Relaxed crystal structures

Mn2Fe (I4/mmm), relaxed in r2SCAN:
{"group": "I4/mmm", "cell": {"a": 2.759, "c": 10.673}, "sites": [["Mn", "4e", 0, 0, 0.3339], ["Fe", "2a", 0, 0, 0]]}

Re2Fe (I4/mmm), relaxed in r2SCAN:
{"group": "I4/mmm", "cell": {"a": 3.057, "c": 8.865}, "sites": [["Re", "4e", 0, 0, 0.335], ["Fe", "2a", 0, 0, 0]]}

Re2Fe (I4/mmm), no spin, relaxed in r2SCAN:
{"group": "I4/mmm", "cell": {"a": 3.105, "c": 8.311}, "sites": [["Re", "4e", 0, 0, 0.3358], ["Fe", "2a", 0, 0, 0]]}

Tc2Fe (I4/mmm), relaxed in OFR2:
{"group": "I4/mmm", "cell": {"a": 3.024, "c": 8.738}, "sites": [["Tc", "4e", 0, 0, 0.337], ["Fe", "2a", 0, 0, 0]]}

FeBe2 (P63/mmc), relaxed in r2SCAN:
{"group": "P6_3/mmc", "cell": {"a": 4.19, "c": 13.638}, "sites": [["Fe", "4e", 0, 0, 0.094], ["Fe", "4f", "1/3", "2/3", 0.8443], ["Be", "4f", "1/3", "2/3", 0.1254], ["Be", "6g", 0.5, 0, 0], ["Be", "6h", 0.1629, 0.3258, 0.25]]}

FeBe2 (P3m1), relaxed in r2SCAN:
{"group": "P3m1", "cell": {"a": 4.204, "c": 13.742}, "sites": [["Fe", "1a", 0, 0, 0], ["Be", "1b", "1/3", "2/3", 0.0303], ["Fe", "1c", "2/3", "1/3", 0.9672], ["Be", "3d", 0.829, 0.171, 0.1291], ["Fe", "1b", "1/3", "2/3", 0.2236], ["Be", "1a", 0, 0, 0.2516], ["Fe", "1c", "2/3", "1/3", 0.2796], ["Be", "3d", 0.1705, 0.8295, 0.3756], ["Fe", "1c", "2/3", "1/3", 0.4693], ["Be", "1a", 0, 0, 0.4987], ["Fe", "1b", "1/3", "2/3", 0.5287], ["Be", "3d", 0.8293, 0.1707, 0.6221], ["Fe", "1b", "1/3", "2/3", 0.7186], ["Be", "1a", 0, 0, 0.7441], ["Fe", "1c", "2/3", "1/3", 0.777], ["Be", "3d", 0.1691, 0.8309, 0.8684]]}
